Relaxed point defects in SrLa3V2Ta2O12 (P1)

Each is one defect in a periodic cell, named by the atoms that it adds and removes. Nearby atoms may have rearranged, and its site needn't be the most stable one. Unless it was free, the lattice is the bulk crystal's, which may come from another functional.

One O vacancy (La12O47Sr4Ta8V8, net moment 2 μB), relaxed in r2SCAN:
79
Lattice="5.6206 -5.5688 7.9459 5.6963 5.6045 -7.9547 5.5807 -5.4056 23.9639" pbc="T T T"
O 7.261 3.962 -3.661
O 5.243 2.931 -2.031
La 8.476 2.588 -1.931
O 6.841 1.169 -0.295
Ta 2.83 0.006 0.036
Ta 8.488 0.028 0.032
O 3.949 1.685 0.33
O 9.604 1.702 0.358
O 2.455 0.006 2.007
O 8.107 0.015 2.001
Sr 5.6 0.314 2.058
La 8.318 2.986 2.125
O 4.463 -1.192 3.727
O 10.135 -1.167 3.694
V 8.497 0.056 4.021
O 7.227 -1.607 4.305
O 6.873 1.288 4.4
O 5.204 -2.689 5.933
La 8.431 -3.019 6.016
La 5.666 -0.097 6.007
La 11.327 -0.117 6.018
O 8.936 0.209 6.072
O 6.815 -4.42 7.64
O 7.32 -1.494 7.638
V 5.622 -2.722 7.995
V 11.26 -2.711 7.99
Ta 8.471 0.103 8.048
O 4.41 -1.063 8.246
O 10.05 -1.056 8.261
O 9.566 1.751 8.33
Sr 5.577 -5.329 9.913
O 8.086 -0.026 9.963
O 6.109 -2.763 10.056
O 11.627 -2.75 10.069
La 8.614 -2.542 10.073
O 4.022 -3.864 11.701
O 10.041 -1.106 11.741
O 9.614 -3.86 11.808
V 8.421 -5.532 11.982
Ta 5.603 -2.686 11.956
O 6.764 -4.287 12.344
Ta 11.218 -2.681 12.289
O 7.18 -1.503 12.335
O 12.883 -1.463 12.297
O 5.192 -2.609 13.94
O 8.811 -5.45 14.023
La 8.432 -2.898 13.968
La 14.026 -2.825 13.979
La 11.285 -0.025 14.016
O 7.275 -7.119 15.651
O 6.816 -4.368 15.654
O 12.497 -4.319 15.654
V 11.248 -2.666 15.735
Ta 8.44 -5.51 15.998
V 5.607 -2.679 15.992
O 9.528 -3.831 16.209
O 10.077 -0.967 16.171
O 8.069 -5.591 17.916
La 8.447 -2.325 17.916
Sr 5.568 -5.35 18.024
Sr 11.218 -5.263 17.951
O 11.668 -2.677 18.012
O 10.052 -6.7 19.674
O 9.629 -3.733 19.676
Ta 11.234 -2.597 19.941
V 8.427 -5.439 19.961
V 14.055 -5.409 19.968
O 6.77 -4.185 20.328
O 12.378 -4.185 20.327
La 11.287 -5.657 22.018
O 8.883 -5.324 21.996
O 14.464 -5.271 21.991
O 7.237 -7.027 23.615
O 12.893 -7.018 23.602
O 10.05 -6.538 24.203
La 8.399 -7.901 25.892
O 11.64 -8.276 25.997
O 9.602 -9.329 27.651
Ta 11.207 -8.18 27.92
